Relaxed crystal structures

KAu(SO4)2 (C2/c), relaxed in r2SCAN+rVV10:
{"group": "C2/c", "cell": {"a": 11.023, "b": 7.072, "c": 9.407, "beta": 118.6}, "sites": [["K", "4e", 0, 0.4704, 0.25], ["Au", "4a", 0, 0, 0], ["S", "8f", 0.2015, 0.0165, 0.8628], ["O", "8f", 0.1152, 0.1166, 0.2179], ["O", "8f", 0.1488, 0.2055, 0.822], ["O", "8f", 0.1537, 0.4875, 0.5827], ["O", "8f", 0.1759, 0.0676, 0.4977]]}

Na2S2 (P63/mmc), relaxed in r2SCAN+rVV10:
{"group": "P6_3/mmc", "cell": {"a": 4.433, "c": 10.121}, "sites": [["Na", "2a", 0, 0, 0], ["Na", "2c", "1/3", "2/3", 0.25], ["S", "4f", "1/3", "2/3", 0.6432]]}

HfP2S6 (Fdd2), relaxed in r2SCAN+rVV10:
{"group": "Fdd2", "cell": {"a": 7.678, "b": 11.352, "c": 21.563}, "sites": [["Hf", "8a", 0, 0, 0], ["P", "16b", 0.1121, 0.0615, 0.1615], ["S", "16b", 0.0137, 0.2226, 0.9858], ["S", "16b", 0.0091, 0.2254, 0.1694], ["S", "16b", 0.012, 0.2726, 0.331]]}

TlPbPS4 (Pnma), relaxed in r2SCAN+rVV10:
{"group": "Pnma", "cell": {"a": 12.284, "b": 6.571, "c": 8.663}, "sites": [["Tl", "4c", 0.1063, 0.25, 0.1263], ["Pb", "4c", 0.1313, 0.25, 0.6066], ["P", "4c", 0.3468, 0.25, 0.8738], ["S", "4c", 0.432, 0.25, 0.0776], ["S", "4c", 0.4489, 0.25, 0.6873], ["S", "8d", 0.2469, 0.0014, 0.8641]]}

Ag2In2GeS6 (Cc), relaxed in r2SCAN+rVV10:
{"group": "Cc", "cell": {"a": 12.246, "b": 7.176, "c": 12.216, "beta": 109.72}, "sites": [["Ag", "4a", 0, 0.0889, 0], ["Ag", "4a", 0.2001, 0.2823, 0.6527], ["In", "4a", 0.0222, 0.4054, 0.3035], ["In", "4a", 0.3388, 0.0659, 1], ["Ge", "4a", 0.2736, 0.2387, 0.244], ["S", "4a", 0.0094, 0.2619, 0.4836], ["S", "4a", 0.1962, 0.0027, 0.8011], ["S", "4a", 0.199, 0.2645, 0.0538], ["S", "4a", 0.2253, 0.4879, 0.3235], ["S", "4a", 0.3933, 0.2273, 0.6156], ["S", "4a", 0.4629, 0.2431, 0.2934]]}

Ba2Cu3VS6 (C2/c), relaxed in r2SCAN+rVV10:
{"group": "C2/c", "cell": {"a": 15.028, "b": 8.898, "c": 10.608, "beta": 133.53}, "sites": [["Ba", "8f", 0.1802, 0.032, 0.0558], ["Cu", "4e", 0, 0.6646, 0.25], ["Cu", "8f", 0.0088, 0.3368, 0.5071], ["V", "4e", 0, 0.3599, 0.25], ["S", "8f", 0.1163, 0.5008, 0.9837], ["S", "8f", 0.1212, 0.1859, 0.7393], ["S", "8f", 0.1228, 0.2253, 0.2575]]}

K2Dy4Cu4S9 (C2/m), relaxed in r2SCAN+rVV10:
{"group": "C2/m", "cell": {"a": 13.594, "b": 3.913, "c": 15.745, "beta": 109.59}, "sites": [["K", "4i", 0.029, 0, 0.7686], ["Dy", "4i", 0.2339, 0, 0.6048], ["Dy", "4i", 0.3451, 0, 0.9459], ["Cu", "4i", 0.2452, 0, 0.2285], ["Cu", "4i", 0.4306, 0, 0.5381], ["S", "2a", 0, 0, 0], ["S", "4i", 0.1361, 0, 0.4244], ["S", "4i", 0.3014, 0, 0.1045], ["S", "4i", 0.351, 0, 0.7786], ["S", "4i", 0.391, 0, 0.3724]]}
